Relaxed structures from a DFT study of the etch step (*N)HfF3 + HCl(g) → *NH + HfClF3(g) (HCl breaking the last Hf-N back bond; once the site has reacted with 2 HF; Hf in place of the reacting Si atom; the site also has a dative bond to *NH2) on β-Si3N4(0001) with 6.0 NH2 and 6.0 NH per nm²

They can include metastable forms and reference structures, such as a clean host or a free molecule. Learned potentials proposed many of the starting structures, and made any amorphous part.

A slab (FH43HfN68Si44), relaxed in r2SCAN+rVV10 with the first 60 atoms held:
157
Lattice="13.1581 0 0 -6.5791 11.3953 0 0 0 22.5" pbc="T T F"
H 10.907 0.976 6
H 6.859 1.361 6
H 1.971 1.461 6
H 4.328 4.775 6
H 0.28 5.159 6
H 8.55 5.26 6
H -2.251 8.573 6
H 6.859 8.958 6
H 1.971 9.058 6
H 4.546 1.866 6.36
H -0.657 2.727 6.36
H 9.269 3.005 6.359
H -2.033 5.664 6.36
H 5.922 6.525 6.36
H 2.689 6.803 6.359
H 4.546 9.463 6.36
H -0.657 10.323 6.36
H -3.89 10.602 6.359
N 8.772 0 7.197
Si 10.487 0.212 7.197
Si 7.731 1.379 7.197
Si 1.52 2.207 7.197
N -0.203 2.392 7.197
N 4.609 2.426 7.197
N 8.752 2.779 7.197
N 2.193 3.798 7.197
Si 3.908 4.011 7.197
Si 1.152 5.177 7.197
Si 8.099 6.006 7.197
N -1.97 6.225 7.197
N 6.376 6.191 7.197
N 2.173 6.577 7.197
N -4.386 7.597 7.197
Si -2.672 7.809 7.197
Si 7.731 8.975 7.197
Si 1.52 9.804 7.197
N -0.203 9.989 7.197
N 4.609 10.023 7.197
N -4.406 10.375 7.197
N 4.386 0 8.649
N 10.985 1.02 8.649
N 1.97 1.372 8.649
N 6.783 1.406 8.649
Si 5.059 1.591 8.649
Si -1.152 2.42 8.649
Si 9.251 3.586 8.649
N -2.193 3.799 8.649
N 4.406 4.818 8.649
N 0.203 5.205 8.649
N 8.549 5.171 8.649
Si -1.52 5.389 8.649
Si 5.427 6.218 8.649
Si 2.672 7.384 8.649
N 4.386 7.597 8.649
N -2.173 8.617 8.649
N 1.97 8.969 8.649
N 6.782 9.003 8.649
Si 5.059 9.188 8.649
Si -1.152 10.017 8.649
Si -3.908 11.183 8.649
N 8.765 0.021 10.139
Si 10.491 0.214 10.108
Si 7.725 1.41 10.114
Si 1.51 2.207 10.096
N -0.219 2.398 10.107
N 4.611 2.413 10.1
N 8.754 2.808 10.107
N 2.197 3.804 10.146
Si 3.914 4.004 10.11
Si 1.159 5.19 10.114
Si 8.084 5.996 10.103
N -1.952 6.211 10.099
N 6.36 6.191 10.094
N 2.182 6.596 10.101
N 8.77 7.578 10.131
Si -2.668 7.791 10.098
Si 7.736 8.961 10.095
Si 1.518 9.818 10.096
N -0.205 9.981 10.085
N 4.611 10.018 10.092
N -4.358 10.313 10.058
N 2.012 1.292 11.42
N -2.171 8.601 11.548
Si -1.14 9.98 11.54
Si -3.876 11.15 11.477
N 10.983 1.014 11.565
N 6.767 1.455 11.579
Si 5.034 1.562 11.55
Si -1.138 2.406 11.595
Si 9.26 3.619 11.567
N 4.433 4.795 11.577
N 0.231 5.223 11.582
N 8.54 5.192 11.568
Si -1.491 5.391 11.568
Si 5.421 6.22 11.558
Si 2.67 7.421 11.554
N 4.392 7.611 11.644
N 1.965 8.997 11.552
N 6.805 9.058 11.559
Si 5.078 9.203 11.556
N -2.168 11.353 11.614
N -2.179 3.804 11.665
N 4.338 2.352 12.941
N -2.024 6.272 12.936
N 6.442 6.278 12.925
N -0.149 9.999 12.931
N 4.558 10.067 12.937
Si 10.466 0.242 13.028
Si 7.722 1.388 13.025
N -0.17 2.358 13.012
N 8.749 2.751 12.954
Si 8.135 6.073 13.01
N 2.163 6.585 12.951
Si -2.671 7.848 13.022
Si 7.724 9.045 13.031
Si 1.546 9.814 13.021
N -4.435 10.468 12.97
Si 3.919 4.052 13.06
Si 1.153 5.2 13.063
N 8.753 0.017 13.182
N -4.381 7.677 13.173
Hf 1.792 1.925 13.338
N 2.243 3.914 13.319
H 9.513 2.677 13.627
H -2.419 5.644 13.634
H 2.912 6.565 13.639
H 6.097 6.957 13.602
H 4.18 9.431 13.637
H -0.568 10.582 13.648
H -0.52 3.066 13.663
H -3.679 10.392 13.653
H 4.769 1.952 13.774
N 6.708 1.422 14.442
N 0.126 5.147 14.45
N 8.692 5.249 14.424
N -2.228 8.75 14.428
N 2.099 9.009 14.445
N 6.73 8.957 14.44
N 10.859 1.125 14.458
H 8.435 4.28 14.536
N 4.569 4.81 14.45
H 5.531 5.107 14.499
H 11.827 1.341 14.643
H -0.551 5.882 14.585
H 1.776 8.07 14.62
H -1.246 8.859 14.634
H 6.092 9.727 14.586
H 6.458 2.342 14.785
F 2.133 1.237 15.14
H 7.056 0.875 15.218
H 10.377 0.817 15.291
H 4.16 4.575 15.341
H 0.594 4.899 15.309
H 8.62 5.763 15.29
H -2.75 8.509 15.259
H 7.256 8.775 15.285
H 2.1 9.57 15.285

A slab (F2H44HfN68Si44), relaxed in r2SCAN+rVV10 with the first 60 atoms held:
159
Lattice="13.1581 0 0 -6.5791 11.3953 0 0 0 22.5" pbc="T T F"
H 10.907 0.976 6
H 6.859 1.361 6
H 1.971 1.461 6
H 4.328 4.775 6
H 0.28 5.159 6
H 8.55 5.26 6
H -2.251 8.573 6
H 6.859 8.958 6
H 1.971 9.058 6
H 4.546 1.866 6.36
H -0.657 2.727 6.36
H 9.269 3.005 6.359
H -2.033 5.664 6.36
H 5.922 6.525 6.36
H 2.689 6.803 6.359
H 4.546 9.463 6.36
H -0.657 10.323 6.36
H -3.89 10.602 6.359
N 8.772 0 7.197
Si 10.487 0.212 7.197
Si 7.731 1.379 7.197
Si 1.52 2.207 7.197
N -0.203 2.392 7.197
N 4.609 2.426 7.197
N 8.752 2.779 7.197
N 2.193 3.798 7.197
Si 3.908 4.011 7.197
Si 1.152 5.177 7.197
Si 8.099 6.006 7.197
N -1.97 6.225 7.197
N 6.376 6.191 7.197
N 2.173 6.577 7.197
N -4.386 7.597 7.197
Si -2.672 7.809 7.197
Si 7.731 8.975 7.197
Si 1.52 9.804 7.197
N -0.203 9.989 7.197
N 4.609 10.023 7.197
N -4.406 10.375 7.197
N 4.386 0 8.649
N 10.985 1.02 8.649
N 1.97 1.372 8.649
N 6.783 1.406 8.649
Si 5.059 1.591 8.649
Si -1.152 2.42 8.649
Si 9.251 3.586 8.649
N -2.193 3.799 8.649
N 4.406 4.818 8.649
N 0.203 5.205 8.649
N 8.549 5.171 8.649
Si -1.52 5.389 8.649
Si 5.427 6.218 8.649
Si 2.672 7.384 8.649
N 4.386 7.597 8.649
N -2.173 8.617 8.649
N 1.97 8.969 8.649
N 6.782 9.003 8.649
Si 5.059 9.188 8.649
Si -1.152 10.017 8.649
Si -3.908 11.183 8.649
N 8.778 0.008 10.135
Si 10.499 0.204 10.11
Si 7.736 1.394 10.103
Si 1.513 2.192 10.128
N -0.223 2.408 10.109
N 4.618 2.416 10.092
N 8.75 2.803 10.1
N 2.193 3.791 10.145
Si 3.91 4.001 10.109
Si 1.159 5.178 10.111
Si 8.075 6.004 10.099
N -1.947 6.224 10.092
N 6.352 6.186 10.098
N 2.175 6.589 10.097
N 8.768 7.583 10.126
Si -2.671 7.8 10.097
Si 7.74 8.97 10.097
Si 1.516 9.808 10.1
N -0.207 9.983 10.086
N 4.621 10.015 10.096
N -4.356 10.327 10.066
N 1.942 1.287 11.498
Si 5.07 1.579 11.541
Si -1.205 2.44 11.531
N -2.177 8.61 11.548
Si -1.146 9.993 11.543
Si -3.876 11.168 11.49
N 10.996 1.004 11.585
N 6.794 1.431 11.56
Si 9.224 3.63 11.553
N 10.938 3.831 11.615
N 4.391 4.8 11.574
N 0.223 5.189 11.58
N 8.515 5.2 11.567
Si -1.498 5.406 11.554
Si 5.405 6.202 11.563
Si 2.671 7.404 11.554
N 4.391 7.603 11.638
N 1.957 8.977 11.555
N 6.814 9.06 11.564
Si 5.088 9.187 11.554
N -2.166 11.378 11.614
N 4.483 2.424 12.899
N 8.745 2.741 12.938
N -2.035 6.271 12.927
N 6.42 6.262 12.936
N 2.184 6.532 12.941
N -0.156 9.998 12.934
N 4.576 10.048 12.933
Si 10.455 0.194 13.04
Si 7.718 1.374 13.021
N -0.312 2.497 13.044
Si 8.113 6.075 13.012
Si -2.678 7.85 13.02
Si 7.73 9.051 13.042
Si 1.537 9.799 13.022
N -4.404 10.464 12.986
Si 3.866 4.022 13.05
Si 1.177 5.154 13.052
N 8.75 0.004 13.165
N -4.387 7.671 13.17
N 2.18 3.794 13.319
H -0.378 3.445 13.44
Hf 1.764 1.741 13.518
H -2.436 5.64 13.619
H 2.937 6.508 13.628
H 6.061 6.928 13.619
H -3.628 10.348 13.644
H -0.532 10.641 13.627
H 4.482 1.864 13.746
H -0.925 1.997 13.701
H 9.45 2.806 13.664
H 4.252 9.413 13.659
N 6.741 1.333 14.441
N 4.421 4.875 14.441
N 0.107 5.123 14.411
N 8.674 5.241 14.425
N -2.239 8.746 14.423
N 2.1 8.989 14.434
N 10.929 0.968 14.51
H 5.402 5.095 14.526
H -0.557 5.873 14.531
N 6.744 8.969 14.456
H 8.293 4.32 14.586
H 1.792 8.045 14.612
H -1.265 8.924 14.614
H 6.182 2.127 14.713
H 6.216 9.807 14.658
F 0.55 0.828 14.815
H 11.819 0.737 14.943
F 3.119 1.354 14.915
H 7.143 0.884 15.25
H 10.21 1.113 15.201
H 4.022 4.555 15.313
H 0.532 4.841 15.283
H 8.64 5.793 15.271
H -2.756 8.535 15.264
H 7.289 8.725 15.274
H 2.139 9.542 15.278

A slab (F3H45HfN68Si44), relaxed in r2SCAN+rVV10 with the first 60 atoms held:
161
Lattice="13.1581 0 0 -6.5791 11.3953 0 0 0 22.5" pbc="T T F"
H 10.907 0.976 6
H 6.859 1.361 6
H 1.971 1.461 6
H 4.328 4.775 6
H 0.28 5.159 6
H 8.55 5.26 6
H -2.251 8.573 6
H 6.859 8.958 6
H 1.971 9.058 6
H 4.546 1.866 6.36
H -0.657 2.727 6.36
H 9.269 3.005 6.359
H -2.033 5.664 6.36
H 5.922 6.525 6.36
H 2.689 6.803 6.359
H 4.546 9.463 6.36
H -0.657 10.323 6.36
H -3.89 10.602 6.359
N 8.772 0 7.197
Si 10.487 0.212 7.197
Si 7.731 1.379 7.197
Si 1.52 2.207 7.197
N -0.203 2.392 7.197
N 4.609 2.426 7.197
N 8.752 2.779 7.197
N 2.193 3.798 7.197
Si 3.908 4.011 7.197
Si 1.152 5.177 7.197
Si 8.099 6.006 7.197
N -1.97 6.225 7.197
N 6.376 6.191 7.197
N 2.173 6.577 7.197
N -4.386 7.597 7.197
Si -2.672 7.809 7.197
Si 7.731 8.975 7.197
Si 1.52 9.804 7.197
N -0.203 9.989 7.197
N 4.609 10.023 7.197
N -4.406 10.375 7.197
N 4.386 0 8.649
N 10.985 1.02 8.649
N 1.97 1.372 8.649
N 6.783 1.406 8.649
Si 5.059 1.591 8.649
Si -1.152 2.42 8.649
Si 9.251 3.586 8.649
N -2.193 3.799 8.649
N 4.406 4.818 8.649
N 0.203 5.205 8.649
N 8.549 5.171 8.649
Si -1.52 5.389 8.649
Si 5.427 6.218 8.649
Si 2.672 7.384 8.649
N 4.386 7.597 8.649
N -2.173 8.617 8.649
N 1.97 8.969 8.649
N 6.782 9.003 8.649
Si 5.059 9.188 8.649
Si -1.152 10.017 8.649
Si -3.908 11.183 8.649
N 8.774 0.005 10.121
Si 10.493 0.2 10.105
Si 7.737 1.392 10.1
Si 1.515 2.219 10.089
N -0.218 2.402 10.11
N 4.626 2.416 10.091
N 8.769 2.792 10.099
N 2.198 3.807 10.136
Si 3.922 3.999 10.108
Si 1.163 5.189 10.096
Si 8.085 6.004 10.1
N -1.958 6.206 10.098
N 6.361 6.185 10.094
N 2.175 6.597 10.1
N 8.774 7.589 10.123
Si -2.666 7.796 10.103
Si 7.74 8.978 10.101
Si 1.505 9.812 10.098
N -0.219 9.986 10.095
N 4.622 10.012 10.097
N -4.394 10.374 10.094
N 2.007 1.354 11.459
N 6.788 1.424 11.547
N 1.958 8.988 11.549
N 10.985 0.998 11.575
Si 5.066 1.577 11.552
Si -1.163 2.401 11.56
Si 9.248 3.6 11.561
N 4.411 4.8 11.563
N 0.217 5.198 11.558
N 8.549 5.178 11.553
Si -1.505 5.389 11.562
Si 5.416 6.203 11.557
Si 2.669 7.422 11.554
N 4.387 7.597 11.647
N -2.168 8.591 11.558
N 6.802 8.998 11.554
Si 5.088 9.18 11.554
Si -1.161 9.993 11.561
Si -3.903 11.183 11.553
N -2.178 3.791 11.688
N -2.184 11.379 11.657
H 2.243 1.999 12.211
N 4.542 2.438 12.929
N 8.735 2.724 12.935
N 6.435 6.222 12.924
N -0.164 9.973 12.944
N 4.589 10.053 12.94
N -4.478 10.379 12.944
Si 10.439 0.191 13.029
H 0.25 1.327 12.957
Si 7.7 1.36 13.013
Si 3.917 4.03 13.047
Si 1.199 5.183 12.975
Si 8.123 6.024 13.009
N -2.026 6.24 12.951
N 2.148 6.594 12.961
Si -2.673 7.837 13.037
Si 7.722 8.973 13.032
Si 1.528 9.796 13.021
N -0.221 2.235 13.072
N 2.16 11.392 13.136
N -4.378 7.61 13.174
N 2.232 3.874 13.267
H 4.149 1.809 13.623
H -2.551 5.623 13.575
H 2.935 6.503 13.607
H 6.077 6.864 13.63
H 4.22 9.417 13.646
H -0.531 10.612 13.648
H -1.002 2.081 13.726
H 9.446 2.758 13.658
H -3.929 10.593 13.77
H -0.774 5.241 14.326
N 6.721 1.291 14.426
N 4.42 4.918 14.436
N 0.206 5.002 14.447
N 8.69 5.188 14.417
N -2.229 8.705 14.45
N 6.733 8.87 14.445
N 2.126 9.021 14.439
N 10.804 0.995 14.512
H 6.052 2.023 14.607
H 8.315 4.265 14.586
H 5.401 5.082 14.598
H 1.847 8.075 14.644
H 6.108 9.639 14.635
H -1.253 8.857 14.65
F 2.358 1.342 14.762
Hf 1.243 2.928 14.856
H 11.656 0.942 15.053
H 10.025 1.096 15.145
H 0.552 5.592 15.2
H 7.16 0.961 15.272
H 3.923 4.695 15.289
H 8.673 5.743 15.261
H -2.754 8.484 15.283
H 7.24 8.611 15.28
H 2.166 9.595 15.269
F -0.271 2.236 15.905
F 2.146 3.872 16.283

A slab (F3H45HfN68Si44), relaxed in r2SCAN+rVV10 with the first 60 atoms held:
161
Lattice="13.1581 0 0 -6.5791 11.3953 0 0 0 22.5" pbc="T T F"
H 10.907 0.976 6
H 6.859 1.361 6
H 1.971 1.461 6
H 4.328 4.775 6
H 0.28 5.159 6
H 8.55 5.26 6
H -2.251 8.573 6
H 6.859 8.958 6
H 1.971 9.058 6
H 4.546 1.866 6.36
H -0.657 2.727 6.36
H 9.269 3.005 6.359
H -2.033 5.664 6.36
H 5.922 6.525 6.36
H 2.689 6.803 6.359
H 4.546 9.463 6.36
H -0.657 10.323 6.36
H -3.89 10.602 6.359
N 8.772 0 7.197
Si 10.487 0.212 7.197
Si 7.731 1.379 7.197
Si 1.52 2.207 7.197
N -0.203 2.392 7.197
N 4.609 2.426 7.197
N 8.752 2.779 7.197
N 2.193 3.798 7.197
Si 3.908 4.011 7.197
Si 1.152 5.177 7.197
Si 8.099 6.006 7.197
N -1.97 6.225 7.197
N 6.376 6.191 7.197
N 2.173 6.577 7.197
N -4.386 7.597 7.197
Si -2.672 7.809 7.197
Si 7.731 8.975 7.197
Si 1.52 9.804 7.197
N -0.203 9.989 7.197
N 4.609 10.023 7.197
N -4.406 10.375 7.197
N 4.386 0 8.649
N 10.985 1.02 8.649
N 1.97 1.372 8.649
N 6.783 1.406 8.649
Si 5.059 1.591 8.649
Si -1.152 2.42 8.649
Si 9.251 3.586 8.649
N -2.193 3.799 8.649
N 4.406 4.818 8.649
N 0.203 5.205 8.649
N 8.549 5.171 8.649
Si -1.52 5.389 8.649
Si 5.427 6.218 8.649
Si 2.672 7.384 8.649
N 4.386 7.597 8.649
N -2.173 8.617 8.649
N 1.97 8.969 8.649
N 6.782 9.003 8.649
Si 5.059 9.188 8.649
Si -1.152 10.017 8.649
Si -3.908 11.183 8.649
N 8.769 0.005 10.119
Si 10.486 0.201 10.102
Si 7.738 1.395 10.101
Si 1.519 2.229 10.075
N -0.216 2.389 10.12
N 4.628 2.419 10.091
N 8.769 2.795 10.099
N 2.199 3.812 10.133
Si 3.925 4.004 10.109
Si 1.162 5.194 10.098
Si 8.084 6.001 10.102
N -1.959 6.204 10.099
N 6.358 6.184 10.096
N 2.174 6.6 10.102
N 8.772 7.588 10.123
Si -2.668 7.793 10.103
Si 7.734 8.973 10.102
Si 1.504 9.812 10.098
N -0.219 9.983 10.095
N 4.62 10.015 10.096
N -4.4 10.373 10.091
N 2.073 1.373 11.44
N 6.788 1.422 11.546
Si 5.074 1.576 11.548
N 1.958 8.991 11.549
Si -3.887 11.17 11.543
N 10.957 1.007 11.567
Si -1.169 2.384 11.582
Si 9.246 3.596 11.57
N 4.403 4.805 11.567
N 0.215 5.196 11.559
N 8.55 5.178 11.555
Si -1.509 5.385 11.565
Si 5.413 6.208 11.561
Si 2.669 7.427 11.555
N -2.175 8.593 11.556
N 6.795 8.998 11.553
Si 5.082 9.193 11.561
Si -1.158 9.987 11.561
N -2.173 3.783 11.701
N 4.386 7.605 11.652
N -2.175 11.377 11.653
H 2.511 2.018 12.098
H 0.746 1.684 12.493
N 4.518 2.438 12.914
N 8.721 2.729 12.941
N -2.031 6.243 12.947
N 6.432 6.221 12.929
N -0.166 9.965 12.947
N 4.579 10.081 12.939
N -4.486 10.388 12.931
Si 10.421 0.226 13.029
Si 7.692 1.364 13.018
N -0.088 2.088 12.985
Si 1.191 5.196 12.98
Si 8.122 6.025 13.012
N 2.147 6.601 12.961
Si -2.679 7.839 13.038
Si 7.717 8.98 13.03
Si 1.525 9.793 13.025
Si 3.9 4.035 13.05
N -4.385 7.616 13.171
N 2.148 11.389 13.152
N 2.213 3.878 13.27
H -0.47 1.257 13.433
H 4.175 1.809 13.635
H 9.468 2.672 13.633
H -2.556 5.628 13.575
H 2.93 6.513 13.612
H 6.074 6.862 13.635
H 4.234 9.447 13.658
H -0.537 10.6 13.65
H -3.988 10.652 13.774
H -0.787 5.259 14.327
N 6.694 1.293 14.421
N 4.41 4.907 14.444
N 0.19 5.009 14.438
N 8.702 5.196 14.414
N 6.731 8.893 14.444
N 2.121 9.015 14.444
N 10.729 1.114 14.467
N -2.235 8.705 14.45
H 6.058 2.054 14.607
H 8.387 4.248 14.564
H 5.391 5.072 14.605
H 1.837 8.069 14.642
H 6.127 9.676 14.644
H -1.26 8.849 14.66
F 2.294 1.315 14.776
Hf 1.189 2.91 14.832
H 11.556 1.512 14.893
H 10.06 0.904 15.194
H 0.546 5.561 15.214
H 7.154 0.989 15.267
H 3.911 4.679 15.296
H 8.679 5.732 15.269
H -2.774 8.502 15.279
H 7.23 8.612 15.277
H 2.133 9.586 15.277
F -0.383 2.356 15.875
F 2.112 3.828 16.268

A slab (F3H45HfN68Si44), relaxed in r2SCAN+rVV10 with the first 60 atoms held:
161
Lattice="13.1581 0 0 -6.5791 11.3953 0 0 0 25" pbc="T T F"
H 10.907 0.976 6
H 6.859 1.361 6
H 1.971 1.461 6
H 4.328 4.775 6
H 0.28 5.159 6
H 8.55 5.26 6
H -2.251 8.573 6
H 6.859 8.958 6
H 1.971 9.058 6
H 4.546 1.866 6.36
H -0.657 2.727 6.36
H 9.269 3.005 6.359
H -2.033 5.664 6.36
H 5.922 6.525 6.36
H 2.689 6.803 6.359
H 4.546 9.463 6.36
H -0.657 10.323 6.36
H -3.89 10.602 6.359
N 8.772 0 7.197
Si 10.487 0.212 7.197
Si 7.731 1.379 7.197
Si 1.52 2.207 7.197
N -0.203 2.392 7.197
N 4.609 2.426 7.197
N 8.752 2.779 7.197
N 2.193 3.798 7.197
Si 3.908 4.011 7.197
Si 1.152 5.177 7.197
Si 8.099 6.006 7.197
N -1.97 6.225 7.197
N 6.376 6.191 7.197
N 2.173 6.577 7.197
N -4.386 7.597 7.197
Si -2.672 7.809 7.197
Si 7.731 8.975 7.197
Si 1.52 9.804 7.197
N -0.203 9.989 7.197
N 4.609 10.023 7.197
N -4.406 10.375 7.197
N 4.386 0 8.649
N 10.985 1.02 8.649
N 1.97 1.372 8.649
N 6.783 1.406 8.649
Si 5.059 1.591 8.649
Si -1.152 2.42 8.649
Si 9.251 3.586 8.649
N -2.193 3.799 8.649
N 4.406 4.818 8.649
N 0.203 5.205 8.649
N 8.549 5.171 8.649
Si -1.52 5.389 8.649
Si 5.427 6.218 8.649
Si 2.672 7.384 8.649
N 4.386 7.597 8.649
N -2.173 8.617 8.649
N 1.97 8.969 8.649
N 6.782 9.003 8.649
Si 5.059 9.188 8.649
Si -1.152 10.017 8.649
Si -3.908 11.183 8.649
N 8.774 0.005 10.122
Si 10.493 0.2 10.105
Si 7.737 1.392 10.1
Si 1.515 2.219 10.089
N -0.218 2.402 10.11
N 4.626 2.416 10.091
N 8.769 2.792 10.099
N 2.198 3.807 10.136
Si 3.922 3.999 10.108
Si 1.163 5.189 10.096
Si 8.085 6.004 10.1
N -1.957 6.207 10.098
N 6.361 6.185 10.094
N 2.174 6.597 10.101
N 8.774 7.59 10.123
Si -2.666 7.796 10.103
Si 7.74 8.978 10.101
Si 1.505 9.812 10.098
N -0.219 9.986 10.095
N 4.622 10.012 10.097
N -4.394 10.374 10.094
N 2.007 1.354 11.459
N 6.788 1.424 11.547
N 1.958 8.988 11.549
N 10.984 0.998 11.575
Si 5.067 1.577 11.552
Si -1.163 2.401 11.56
Si 9.248 3.6 11.561
N 4.411 4.8 11.563
N 0.217 5.198 11.558
N 8.55 5.178 11.552
Si -1.505 5.389 11.562
Si 5.416 6.203 11.557
Si 2.669 7.422 11.554
N 4.387 7.598 11.647
N -2.168 8.591 11.557
N 6.802 8.998 11.555
Si 5.088 9.18 11.555
Si -1.162 9.993 11.561
Si -3.903 11.183 11.553
N -2.178 3.791 11.688
N -2.184 11.38 11.657
H 2.244 1.999 12.211
N 4.543 2.439 12.929
N 8.735 2.724 12.935
N 6.435 6.221 12.924
N -0.164 9.974 12.945
N 4.589 10.053 12.94
N -4.477 10.378 12.945
Si 10.439 0.191 13.029
H 0.252 1.327 12.956
Si 7.699 1.36 13.013
Si 3.918 4.03 13.046
Si 1.199 5.182 12.975
Si 8.123 6.024 13.009
N -2.025 6.24 12.951
N 2.149 6.593 12.962
Si -2.673 7.837 13.037
Si 7.722 8.973 13.032
Si 1.527 9.796 13.021
N -0.221 2.234 13.072
N 2.16 11.392 13.136
N -4.377 7.61 13.174
N 2.232 3.873 13.267
H 4.15 1.809 13.623
H -2.551 5.622 13.575
H 2.935 6.503 13.608
H 6.076 6.862 13.63
H 4.221 9.417 13.646
H -0.533 10.609 13.649
H -1.002 2.078 13.726
H 9.445 2.759 13.659
H -3.923 10.587 13.769
H -0.774 5.239 14.325
N 6.722 1.291 14.427
N 4.42 4.918 14.436
N 0.205 5 14.447
N 8.69 5.188 14.417
N 6.733 8.869 14.445
N 2.125 9.021 14.44
N 10.805 0.995 14.512
N -2.229 8.705 14.45
H 6.051 2.022 14.609
H 8.315 4.266 14.586
H 5.401 5.081 14.599
H 1.845 8.076 14.646
H 6.109 9.638 14.637
H -1.252 8.852 14.651
F 2.368 1.348 14.761
Hf 1.244 2.927 14.856
H 11.657 0.939 15.054
H 10.026 1.102 15.144
H 0.55 5.59 15.2
H 7.159 0.957 15.272
H 3.922 4.695 15.289
H 8.672 5.743 15.261
H -2.752 8.477 15.282
H 7.239 8.608 15.28
H 2.167 9.596 15.269
F -0.266 2.225 15.906
F 2.142 3.874 16.284

A slab (ClF3H46HfN68Si44), relaxed in r2SCAN+rVV10 with the first 60 atoms held:
163
Lattice="13.1581 0 0 -6.5791 11.3953 0 0 0 25" pbc="T T F"
H 10.907 0.976 6
H 6.859 1.361 6
H 1.971 1.461 6
H 4.328 4.775 6
H 0.28 5.159 6
H 8.55 5.26 6
H -2.251 8.573 6
H 6.859 8.958 6
H 1.971 9.058 6
H 4.546 1.866 6.36
H -0.657 2.727 6.36
H 9.269 3.005 6.359
H -2.033 5.664 6.36
H 5.922 6.525 6.36
H 2.689 6.803 6.359
H 4.546 9.463 6.36
H -0.657 10.323 6.36
H -3.89 10.602 6.359
N 8.772 0 7.197
Si 10.487 0.212 7.197
Si 7.731 1.379 7.197
Si 1.52 2.207 7.197
N -0.203 2.392 7.197
N 4.609 2.426 7.197
N 8.752 2.779 7.197
N 2.193 3.798 7.197
Si 3.908 4.011 7.197
Si 1.152 5.177 7.197
Si 8.099 6.006 7.197
N -1.97 6.225 7.197
N 6.376 6.191 7.197
N 2.173 6.577 7.197
N -4.386 7.597 7.197
Si -2.672 7.809 7.197
Si 7.731 8.975 7.197
Si 1.52 9.804 7.197
N -0.203 9.989 7.197
N 4.609 10.023 7.197
N -4.406 10.375 7.197
N 4.386 0 8.649
N 10.985 1.02 8.649
N 1.97 1.372 8.649
N 6.783 1.406 8.649
Si 5.059 1.591 8.649
Si -1.152 2.42 8.649
Si 9.251 3.586 8.649
N -2.193 3.799 8.649
N 4.406 4.818 8.649
N 0.203 5.205 8.649
N 8.549 5.171 8.649
Si -1.52 5.389 8.649
Si 5.427 6.218 8.649
Si 2.672 7.384 8.649
N 4.386 7.597 8.649
N -2.173 8.617 8.649
N 1.97 8.969 8.649
N 6.782 9.003 8.649
Si 5.059 9.188 8.649
Si -1.152 10.017 8.649
Si -3.908 11.183 8.649
N 8.773 0.006 10.117
Si 10.491 0.201 10.104
Si 7.737 1.394 10.101
Si 1.514 2.218 10.091
N -0.219 2.4 10.112
N 4.627 2.418 10.093
N 8.77 2.793 10.101
N 2.197 3.805 10.139
Si 3.921 3.999 10.108
Si 1.164 5.189 10.097
Si 8.085 6.005 10.099
N -1.956 6.209 10.098
N 6.36 6.181 10.094
N 2.175 6.597 10.1
N 8.774 7.59 10.113
Si -2.667 7.798 10.104
Si 7.739 8.975 10.099
Si 1.505 9.813 10.096
N -0.218 9.985 10.095
N 4.621 10.013 10.095
N -4.391 10.372 10.098
N 2.018 1.355 11.464
N 6.793 1.427 11.55
Si 2.672 7.427 11.549
N 1.959 8.99 11.547
N 6.798 8.988 11.548
N 10.979 1.001 11.572
Si 5.073 1.582 11.554
Si -1.17 2.406 11.561
Si 9.247 3.607 11.561
N 4.403 4.801 11.564
N 0.22 5.204 11.561
N 8.553 5.185 11.55
Si -1.504 5.394 11.562
Si 5.416 6.201 11.557
N 4.389 7.597 11.643
N -2.176 8.595 11.558
Si 5.089 9.178 11.55
Si -1.16 9.99 11.561
Si -3.891 11.181 11.552
N -2.179 3.797 11.687
N -2.175 11.384 11.653
H 2.297 2.007 12.195
H 0.338 1.375 12.857
N 4.539 2.445 12.93
N 8.728 2.735 12.936
N 6.435 6.212 12.923
N -0.162 9.98 12.944
N 4.589 10.048 12.938
N -4.474 10.38 12.945
Si 10.435 0.185 13.022
Si 7.702 1.368 13.02
Si 1.201 5.203 12.977
Si 8.125 6.032 13.006
N -2.013 6.246 12.952
N 2.158 6.605 12.96
Si -2.675 7.833 13.049
Si 7.72 8.975 13.026
Si 1.529 9.8 13.019
N 8.738 0.001 13.127
N -0.212 2.223 13.057
Si 3.912 4.036 13.052
N -4.381 7.62 13.137
N 2.224 3.886 13.29
H -2.518 5.627 13.589
H 2.946 6.513 13.603
H 6.072 6.841 13.637
H 4.205 9.412 13.636
H -0.52 10.626 13.644
H 4.218 1.817 13.66
H -0.978 1.939 13.701
H 9.349 2.9 13.718
H -4.296 10.893 13.802
N 6.738 1.29 14.438
N 4.417 4.942 14.429
N 8.693 5.219 14.427
H -0.757 5.3 14.367
N 6.751 8.881 14.446
N 2.132 9.031 14.438
N 10.89 0.946 14.5
N 0.222 5.046 14.459
N -2.187 8.513 14.542
H 5.402 5.074 14.598
H -1.208 8.753 14.62
H 6.087 9.613 14.641
H 6.09 2.023 14.684
H 8.231 4.364 14.7
H 1.848 8.089 14.652
F 2.139 1.251 14.754
Hf 1.161 2.934 14.825
H -2.744 9.269 14.913
H 11.691 0.686 15.054
H 10.186 1.336 15.106
H 0.593 5.628 15.206
H 8.814 5.828 15.225
H 7.165 0.894 15.262
H 3.929 4.708 15.284
H 7.243 8.596 15.281
H 2.17 9.612 15.263
F -0.392 2.486 15.923
F 2.227 3.705 16.297
H 3.65 2.958 16.905
Cl 4.807 2.43 17.202
